Relaxed surfaces of Fe6Si2B (P-62m)

Miller indices refer to the conventional cell with roughly a = 6.2 Å, c = 2.9 Å. A slab's termination, or an adsorbate's site, needn't be the most stable one. Unless it was free, the lattice is the bulk crystal's, which may come from another functional.

A (10-11) slab (8 B, 48 Fe and 16 Si atoms, net moment 113 μB), relaxed in r2SCAN:
72
Lattice="6.1548 0 0 0 12.1676 0 0 0 24.4181" pbc="T T F"
Fe 1.525 0.053 7.246
Fe 1.135 2.471 7.545
Fe 4.202 8.386 7.565
Si 3.105 10.508 7.663
Si 6.106 4.509 7.754
Fe 2.27 4.952 7.834
Fe 5.394 11.018 7.879
B 6.045 0.776 8.294
Fe 3.712 0.599 8.406
B 3.027 6.775 8.43
Fe 0.739 6.707 8.459
Si 3.171 2.942 8.566
Si 0.083 9.001 8.601
Fe 5.391 2.588 9.03
Fe 2.336 8.641 9.038
Fe 4.319 5.047 9.243
Fe 1.279 11.048 9.318
Fe 1.507 1.425 9.637
Fe 4.585 7.516 9.695
Fe 1.194 3.924 9.923
Fe 4.264 10.022 9.915
Fe 5.418 0.282 10.251
Fe 2.31 6.365 10.31
Si 6.142 5.93 10.543
Si 3.095 12.018 10.536
B 0.006 2.124 10.927
Fe 3.792 2.125 10.908
Fe 0.705 8.233 10.917
B 3.068 8.218 10.95
Si 3.093 4.38 11.328
Si 0.009 10.472 11.338
Fe 5.395 3.954 11.567
Fe 2.333 10.046 11.6
Fe 1.188 0.338 11.892
Fe 4.256 6.41 11.911
Fe 1.508 2.829 12.206
Fe 4.585 8.91 12.213
Fe 1.179 5.329 12.507
Fe 4.265 11.401 12.526
Fe 5.41 1.693 12.818
Fe 2.318 7.785 12.851
Si 3.087 1.267 13.08
Si 0.016 7.359 13.09
Fe 3.782 3.506 13.501
B 6.146 3.521 13.468
Fe 0.714 9.614 13.51
B 3.083 9.615 13.491
Si 3.065 5.809 13.875
Si 0.018 11.889 13.883
Fe 5.388 5.375 14.108
Fe 2.341 11.457 14.167
Fe 1.187 1.717 14.503
Fe 4.272 7.816 14.495
Fe 1.508 4.223 14.723
Fe 4.584 10.314 14.781
Fe 4.356 0.691 15.1
Fe 1.241 6.692 15.175
Fe 5.414 3.098 15.381
Fe 2.314 9.151 15.388
Si 3.16 2.738 15.817
Si 0.094 8.797 15.852
Fe 3.816 5.032 15.959
B 6.104 4.964 15.988
Fe 0.635 11.14 16.013
B 2.968 10.963 16.124
Fe 2.317 0.721 16.54
Fe 5.347 6.787 16.585
Si 3.029 7.23 16.664
Si 0.027 1.231 16.755
Fe 1.125 3.353 16.853
Fe 4.213 9.268 16.873
Fe 4.603 11.686 17.172

A (21-30) slab (6 B, 36 Fe and 12 Si atoms, net moment 84.1 μB), relaxed in r2SCAN with the first 23 atoms held:
54
Lattice="2.9328 0 0 0 16.2841 0 0 0 26.7398" pbc="T T F"
Fe 0 8.106 11.099
Si 0 10.468 11.404
Fe 0 1.445 11.526
Fe 0 5.569 11.587
Fe 1.466 15.657 11.611
Fe 1.466 12.347 11.765
B 1.466 6.979 12.076
Si 0 3.489 12.747
Fe 1.466 9.216 12.851
Fe 0 13.922 13.114
Si 0 0 13.419
Fe 0 7.261 13.54
Fe 1.466 5.189 13.626
Fe 0 11.385 13.602
Fe 1.466 1.879 13.78
B 1.466 12.795 14.09
Si 0 9.305 14.762
Fe 1.466 15.032 14.865
Fe 0 3.454 15.129
Si 0 5.816 15.433
Fe 0 0.917 15.617
Fe 1.466 11.005 15.641
Fe 0 13.076 15.555
Fe 0 12.851 7.143
Si 0 15.184 7.237
Fe 0 10.158 7.682
Fe 1.466 0.677 7.883
B 1.466 11.618 8.005
Si 0 8.054 8.657
Fe 1.466 13.89 8.816
Fe 0 2.344 9.044
Si 0 4.681 9.282
Fe 0 11.915 9.502
Fe 1.466 9.854 9.635
Fe 0 16.063 9.575
Fe 1.466 6.517 9.784
B 1.466 1.216 10.072
Si 0 13.953 10.728
Fe 1.466 3.405 10.853
Fe 1.466 7.695 15.788
B 1.466 2.367 16.111
Fe 1.466 4.564 16.876
Si 0 15.153 16.902
Fe 0 9.257 17.136
Fe 1.466 0.642 17.536
Fe 1.466 13.442 17.505
Fe 0 2.606 17.61
Fe 0 6.69 17.615
Si 0 11.626 17.585
B 1.466 8.088 18.122
Fe 1.466 10.172 18.834
Si 0 4.554 18.91
Fe 1.466 6.329 19.506
Fe 0 8.357 19.64
